Relaxed surfaces of Zr2Ge3 (Pmmn)

Miller indices refer to the conventional cell with roughly a = 3.9 Å, b = 3.8 Å, c = 25.3 Å. A slab's termination, or an adsorbate's site, needn't be the most stable one. Unless it was free, the lattice is the bulk crystal's, which may come from another functional.

A (001) slab with H added as an adsorbate (Ge24HZr16), relaxed in RPBE with the first 32 atoms held:
41
Lattice="3.8891 3.9064 0 -3.8891 3.9064 0 0 0 37.8201" pbc="T T F"
Ge -0.972 0.977 6.126
Ge -2.917 2.93 6.143
Ge 0.972 2.93 6.143
Ge -0.972 4.883 6.126
Zr -0.972 2.93 8.53
Zr 2.917 2.93 8.53
Ge 0.972 0.977 8.829
Ge 0.972 4.883 8.829
Ge -0.972 0.977 10.848
Ge -0.972 4.883 10.848
Zr -2.917 2.93 11.418
Zr 0.972 2.93 11.418
Zr -0.972 0.977 13.662
Zr -0.972 4.883 13.662
Ge -2.917 2.93 14.178
Ge 0.972 2.93 14.178
Ge -0.972 2.93 16.013
Ge 2.917 2.93 16.013
Zr 0.972 0.977 16.542
Zr 0.972 4.883 16.542
Zr -0.972 2.93 18.778
Zr 2.917 2.93 18.778
Ge 0.972 0.977 19.307
Ge 0.972 4.883 19.307
Ge -0.972 0.977 21.142
Ge -0.972 4.883 21.142
Zr -2.917 2.93 21.658
Zr 0.972 2.93 21.658
Zr -0.972 0.977 23.902
Zr -0.972 4.883 23.902
Ge -2.917 2.93 24.472
Ge 0.972 2.93 24.472
Ge -1.027 2.93 26.394
Ge -0.917 6.836 26.392
Zr 0.972 1.042 26.872
Zr 0.972 4.818 26.872
Ge 0.98 2.93 29.042
Ge -0.969 0.973 29.127
Ge -0.969 4.886 29.127
Ge -2.907 2.93 29.188
H 0.965 2.93 30.602

A (001) slab with OH added as an adsorbate (Ge24HOZr16), relaxed in RPBE with the first 32 atoms held:
42
Lattice="3.8891 3.9064 0 -3.8891 3.9064 0 0 0 37.8201" pbc="T T F"
Ge -0.972 0.977 6.126
Ge -2.917 2.93 6.143
Ge 0.972 2.93 6.143
Ge -0.972 4.883 6.126
Zr -0.972 2.93 8.53
Zr 2.917 2.93 8.53
Ge 0.972 0.977 8.829
Ge 0.972 4.883 8.829
Ge -0.972 0.977 10.848
Ge -0.972 4.883 10.848
Zr -2.917 2.93 11.418
Zr 0.972 2.93 11.418
Zr -0.972 0.977 13.662
Zr -0.972 4.883 13.662
Ge -2.917 2.93 14.178
Ge 0.972 2.93 14.178
Ge -0.972 2.93 16.013
Ge 2.917 2.93 16.013
Zr 0.972 0.977 16.542
Zr 0.972 4.883 16.542
Zr -0.972 2.93 18.778
Zr 2.917 2.93 18.778
Ge 0.972 0.977 19.307
Ge 0.972 4.883 19.307
Ge -0.972 0.977 21.142
Ge -0.972 4.883 21.142
Zr -2.917 2.93 21.658
Zr 0.972 2.93 21.658
Zr -0.972 0.977 23.902
Zr -0.972 4.883 23.902
Ge -2.917 2.93 24.472
Ge 0.972 2.93 24.472
Ge -1.011 2.938 26.403
Ge -0.931 6.837 26.389
Zr 0.968 1.028 26.862
Zr 0.98 4.842 26.888
Ge -0.949 0.956 29.115
Ge 1.009 2.929 29.061
Ge -0.962 4.903 29.139
Ge -2.877 2.952 29.205
O 1.019 3.027 30.913
H 0.24 2.552 31.258
